Relaxed structures: P63/mmc Ti(0001) on Cmmm BiTi8O7(010)

6 cells of Ti(0001) on 2 of BiTi8O7(010), with [11-20] along [001]; the film is strained by +2.8% and +2.4% in the plane and −1.7% along its normal. The learned potential PET-MAD placed the film on the substrate, for up to three pairs of terminations. DFT then relaxed up to 6 Å on each side of the interface, with the rest of the substrate held and the rest of the film rigid, and the same atoms of each slab alone.

The interface (Bi4O28Ti62), relaxed in r2SCAN+rVV10:
94
Lattice="3.0122 0 0 0 15.595 0 0 0 40.32" pbc="T T F"
Bi 0.003 7.787 7.452
Bi 0.003 15.584 7.452
O 3.009 3.889 7.622
O 3.009 11.686 7.622
Ti 1.505 2.537 7.892
Ti 1.502 5.237 7.897
Ti 1.505 10.334 7.892
Ti 1.502 13.034 7.897
O 1.507 2.519 9.786
O 1.505 5.274 9.789
O 1.507 10.316 9.786
O 1.505 13.072 9.789
Ti 3.011 1.414 10.639
Ti 3.012 6.378 10.642
Ti 3.011 9.212 10.639
Ti 3.012 14.175 10.642
O 1.504 -0.001 10.719
O 1.504 7.796 10.719
Ti 1.506 3.896 11.204
Ti 1.506 11.693 11.204
Ti 1.506 0 12.719
Ti 1.506 7.797 12.719
O 1.506 3.899 13.18
O 1.506 11.696 13.18
Ti 0 2.465 13.28
Ti 0 5.332 13.28
Ti 0 10.263 13.28
Ti 0 13.13 13.28
O 1.506 1.374 14.137
O 1.506 6.423 14.137
O 1.506 9.172 14.137
O 1.506 14.221 14.137
O 0 0 16.147
Ti 1.506 1.369 16.147
Bi 0 3.899 16.147
Ti 1.506 6.428 16.147
O 0 7.797 16.147
Ti 1.506 9.167 16.147
Bi 0 11.696 16.147
Ti 1.506 14.226 16.147
O 1.503 1.439 18.131
O 1.496 6.356 18.131
O 1.508 9.234 18.13
O 1.515 14.158 18.131
Ti 3.003 2.511 19.097
Ti 2.998 5.284 19.097
Ti 0.007 10.308 19.091
Ti 0.013 13.083 19.093
O 1.494 3.897 19.311
O 1.516 11.696 19.305
Ti 1.518 0.002 19.446
Ti 1.492 7.796 19.445
Ti 1.484 3.897 21.402
Ti 1.525 11.696 21.394
Ti 0.01 1.399 21.542
Ti 2.972 6.395 21.532
O 1.48 7.795 21.452
Ti 3 9.198 21.534
Ti 0.037 14.192 21.527
O 1.528 15.591 21.454
O 1.513 2.106 22.726
O 1.451 5.684 22.718
O 1.495 9.908 22.716
O 1.559 13.477 22.713
Ti 1.47 7.807 23.728
Ti 1.536 15.59 23.728
Ti 0.001 2.611 23.987
Ti 2.932 5.184 23.975
Ti 3.005 10.418 23.963
Ti 0.075 12.971 23.966
Ti 1.106 3.961 26.176
Ti 2.343 6.599 26.234
Ti 1.87 11.752 26.194
Ti 0.533 14.405 26.212
Ti 2.189 1.314 26.281
Ti 0.679 9.107 26.265
Ti 0.687 2.25 28.474
Ti 2.193 4.849 28.474
Ti 0.687 7.448 28.474
Ti 2.193 10.047 28.474
Ti 0.687 12.647 28.474
Ti 2.193 15.246 28.474
Ti 2.186 1.396 30.794
Ti 0.68 3.995 30.794
Ti 2.186 6.594 30.794
Ti 0.68 9.193 30.794
Ti 2.186 11.792 30.794
Ti 0.68 14.391 30.794
Ti 0.68 2.252 32.927
Ti 2.186 4.851 32.927
Ti 0.68 7.45 32.927
Ti 2.186 10.049 32.927
Ti 0.68 12.648 32.927
Ti 2.186 15.247 32.927

The strained slab of P63/mmc Ti(0001) alone (Ti30), relaxed in r2SCAN+rVV10:
30
Lattice="3.0122 0 0 0 15.595 0 0 0 22.4" pbc="T T F"
Ti 0.647 2.219 6.78
Ti 2.155 4.831 6.774
Ti 0.647 7.418 6.78
Ti 2.156 10.029 6.775
Ti 0.648 12.615 6.78
Ti 2.155 15.228 6.774
Ti 2.152 1.373 8.897
Ti 0.648 3.972 8.89
Ti 2.152 6.571 8.896
Ti 0.649 9.17 8.891
Ti 2.153 11.77 8.897
Ti 0.649 14.369 8.89
Ti 0.654 2.229 11.201
Ti 2.16 4.828 11.201
Ti 0.654 7.427 11.201
Ti 2.16 10.026 11.201
Ti 0.654 12.625 11.201
Ti 2.16 15.224 11.201
Ti 2.153 1.374 13.521
Ti 0.647 3.973 13.521
Ti 2.153 6.573 13.521
Ti 0.647 9.172 13.521
Ti 2.153 11.771 13.521
Ti 0.647 14.37 13.521
Ti 0.647 2.23 15.653
Ti 2.153 4.829 15.653
Ti 0.647 7.429 15.653
Ti 2.153 10.028 15.653
Ti 0.647 12.627 15.653
Ti 2.153 15.226 15.653

The interface (Bi4O28Ti62), relaxed in r2SCAN+rVV10:
94
Lattice="3.0122 0 0 0 15.595 0 0 0 40.32" pbc="T T F"
O 1.508 2.413 7.141
O 1.51 5.392 7.141
O 1.508 10.211 7.141
O 1.51 13.189 7.141
O 1.508 0.005 8.049
Ti 0.003 1.487 7.954
Ti 0.004 6.32 7.954
O 1.508 7.803 8.049
Ti 0.003 9.285 7.954
Ti 0.004 14.117 7.954
Ti 1.509 3.904 8.354
Ti 1.509 11.701 8.354
Ti 1.507 0.005 10.037
Ti 1.507 7.802 10.037
O 1.509 3.905 10.386
O 1.509 11.703 10.386
Ti 0.004 2.479 10.499
Ti 0.005 5.33 10.499
Ti 0.004 10.277 10.499
Ti 0.005 13.127 10.499
O 1.51 1.419 11.401
O 1.511 6.388 11.402
O 1.51 9.216 11.401
O 1.511 14.185 11.402
O 0 0 13.407
Ti 1.506 1.369 13.407
Bi 0 3.899 13.407
Ti 1.506 6.428 13.407
O 0 7.797 13.407
Ti 1.506 9.167 13.407
Bi 0 11.696 13.407
Ti 1.506 14.226 13.407
O 1.506 1.374 15.416
O 1.506 6.423 15.416
O 1.506 9.172 15.416
O 1.506 14.221 15.416
Ti 0 2.465 16.274
Ti 0 5.332 16.274
Ti 0 10.263 16.274
Ti 0 13.13 16.274
O 1.506 3.899 16.374
O 1.506 11.696 16.374
Ti 1.506 0 16.835
Ti 1.506 7.797 16.835
Ti 1.518 3.893 18.357
Ti 1.495 11.69 18.358
O 1.498 0.003 18.846
O 1.515 7.8 18.846
Ti 0.008 1.448 18.919
Ti 0.024 6.354 18.91
Ti 3.005 9.246 18.919
Ti 2.989 14.152 18.909
O 1.539 5.282 19.736
O 1.474 13.08 19.736
O 1.522 2.512 19.763
O 1.492 10.309 19.764
Ti 1.586 2.574 21.834
O 0.085 3.914 21.768
Ti 1.583 5.231 21.789
Ti 1.428 10.372 21.835
O 2.929 11.711 21.768
Ti 1.43 13.028 21.788
Bi 0.06 7.787 21.908
Bi 2.954 15.584 21.907
Ti 0.221 3.99 23.982
Ti 2.793 11.788 23.982
Ti 1.994 6.505 24.283
Ti 1.021 14.302 24.283
Ti 2.289 1.396 24.355
Ti 0.721 9.194 24.357
Ti 2.045 3.118 26.417
Ti 0.971 10.916 26.415
Ti 0.717 0.4 26.478
Ti 0.644 5.607 26.455
Ti 2.295 8.197 26.479
Ti 2.371 13.405 26.455
Ti 2.259 1.314 28.702
Ti 0.753 3.914 28.702
Ti 2.259 6.513 28.702
Ti 0.753 9.112 28.702
Ti 2.259 11.711 28.702
Ti 0.753 14.31 28.702
Ti 0.746 0.46 31.022
Ti 2.252 3.059 31.022
Ti 0.746 5.658 31.022
Ti 2.252 8.258 31.022
Ti 0.746 10.857 31.022
Ti 2.252 13.456 31.022
Ti 2.252 1.316 33.154
Ti 0.746 3.915 33.154
Ti 2.252 6.514 33.154
Ti 0.746 9.114 33.154
Ti 2.252 11.713 33.154
Ti 0.746 14.312 33.154
